Relaxed crystal structures

GdCoC2 (Amm2), relaxed in r2SCAN:
{"group": "Amm2", "cell": {"a": 3.645, "b": 4.481, "c": 5.994}, "sites": [["Gd", "2a", 0, 0, 0], ["Co", "2b", 0.5, 0, 0.3851], ["C", "4e", 0.5, 0.1534, 0.6923]]}

GdRuC2 (Cmcm), relaxed in r2SCAN:
{"group": "Cmcm", "cell": {"a": 4.363, "b": 9.298, "c": 5.2}, "sites": [["Gd", "4c", 0, 0.3174, 0.25], ["Ru", "4a", 0, 0, 0], ["C", "8g", 0.3431, 0.0853, 0.25]]}

GdB2C (Pmma), relaxed in r2SCAN:
{"group": "Pmma", "cell": {"a": 6.148, "b": 3.607, "c": 4.146}, "sites": [["Gd", "2f", 0.25, 0.5, 0.7953], ["B", "4i", 0.0969, 0, 0.3276], ["C", "2a", 0, 0, 0]]}

GdB2C (I41/amd), relaxed in r2SCAN:
{"group": "I4_1/amd", "origin": 1, "cell": {"a": 3.503, "c": 15.107}, "sites": [["Gd", "4a", 0, 0, 0], ["B", "8e", 0, 0, 0.4025], ["C", "4b", 0, 0, 0.5]]}

GdB2C (Cmmm), relaxed in r2SCAN:
{"group": "Cmmm", "cell": {"a": 3.312, "b": 7.632, "c": 3.722}, "sites": [["Gd", "2c", 0.5, 0, 0.5], ["B", "4i", 0, 0.1935, 0], ["C", "2a", 0, 0, 0]]}

GdB2C (Cmmm), relaxed in r2SCAN:
{"group": "Cmmm", "cell": {"a": 3.529, "b": 13.326, "c": 3.789}, "sites": [["Gd", "4j", 0, 0.3663, 0.5], ["B", "4g", 0.2679, 0, 0], ["B", "4i", 0, 0.2147, 0], ["C", "4i", 0, 0.0971, 0]]}

GdZrN2 (R-3m), relaxed in r2SCAN:
{"group": "R-3m", "cell": {"a": 3.341, "c": 16.686}, "sites": [["Gd", "3a", 0, 0, 0], ["Zr", "3b", 0, 0, 0.5], ["N", "6c", 0, 0, 0.2418]]}

GdTiN2 (R-3m), relaxed in r2SCAN:
{"group": "R-3m", "cell": {"a": 3.206, "c": 16.156}, "sites": [["Gd", "3a", 0, 0, 0], ["Ti", "3b", 0, 0, 0.5], ["N", "6c", 0, 0, 0.2375]]}

GdNbN2 (P63/mmc), relaxed in r2SCAN:
{"group": "P6_3/mmc", "cell": {"a": 3.203, "c": 11.209}, "sites": [["Gd", "2a", 0, 0, 0], ["Nb", "2d", "1/3", "2/3", 0.75], ["N", "4f", "1/3", "2/3", 0.1349]]}

GdNiC2 (Amm2), relaxed in r2SCAN:
{"group": "Amm2", "cell": {"a": 3.679, "b": 4.493, "c": 6.015}, "sites": [["Gd", "2a", 0, 0, 0], ["Ni", "2b", 0.5, 0, 0.3892], ["C", "4e", 0.5, 0.1519, 0.6984]]}
